Relaxed crystal structures

HfSiSe (P4/nmm), relaxed in PBE:
{"group": "P4/nmm", "origin": 2, "cell": {"a": 3.588, "c": 8.611}, "sites": [["Hf", "2c", 0.25, 0.25, 0.2471], ["Si", "2a", 0.75, 0.25, 0], ["Se", "2c", 0.25, 0.25, 0.6281]]}

LaFeSi (P4/nmm), no spin, relaxed in PBE:
{"group": "P4/nmm", "origin": 2, "cell": {"a": 4.089, "c": 7.231}, "sites": [["La", "2c", 0.25, 0.25, 0.6922], ["Fe", "2a", 0.75, 0.25, 0], ["Si", "2c", 0.25, 0.25, 0.1539]]}

LaCoSi (P4/nmm), no spin, relaxed in PBE:
{"group": "P4/nmm", "origin": 2, "cell": {"a": 3.983, "c": 7.624}, "sites": [["La", "2c", 0.25, 0.25, 0.6916], ["Co", "2a", 0.75, 0.25, 0], ["Si", "2c", 0.25, 0.25, 0.1565]]}

BaIrSi (P4/nmm), relaxed in PBE:
{"group": "P4/nmm", "origin": 2, "cell": {"a": 4.14, "c": 9.942}, "sites": [["Ba", "2c", 0.25, 0.25, 0.7093], ["Ir", "2a", 0.75, 0.25, 0], ["Si", "2c", 0.25, 0.25, 0.1233]]}

BaScSi (P4/nmm), no spin, relaxed in PBE:
{"group": "P4/nmm", "origin": 2, "cell": {"a": 4.834, "c": 7.491}, "sites": [["Ba", "2c", 0.25, 0.25, 0.6448], ["Sc", "2a", 0.75, 0.25, 0], ["Si", "2c", 0.25, 0.25, 0.1803]]}

BaOsSi (P4/nmm), relaxed in PBE:
{"group": "P4/nmm", "origin": 2, "cell": {"a": 4.297, "c": 9.391}, "sites": [["Ba", "2c", 0.25, 0.25, 0.7182], ["Os", "2a", 0.75, 0.25, 0], ["Si", "2c", 0.25, 0.25, 0.1153]]}

SrOsSi (P4/nmm), relaxed in PBE:
{"group": "P4/nmm", "origin": 2, "cell": {"a": 4.267, "c": 8.093}, "sites": [["Sr", "2c", 0.25, 0.25, 0.6965], ["Os", "2a", 0.75, 0.25, 0], ["Si", "2c", 0.25, 0.25, 0.1377]]}

SrRuSi (P4/nmm), no spin, relaxed in PBE:
{"group": "P4/nmm", "origin": 2, "cell": {"a": 4.275, "c": 8.222}, "sites": [["Sr", "2c", 0.25, 0.25, 0.7034], ["Ru", "2a", 0.75, 0.25, 0], ["Si", "2c", 0.25, 0.25, 0.1293]]}

LaScSi (P4/nmm), relaxed in PBE:
{"group": "P4/nmm", "origin": 2, "cell": {"a": 4.371, "c": 7.964}, "sites": [["La", "2c", 0.25, 0.25, 0.6451], ["Sc", "2a", 0.75, 0.25, 0], ["Si", "2c", 0.25, 0.25, 0.2289]]}
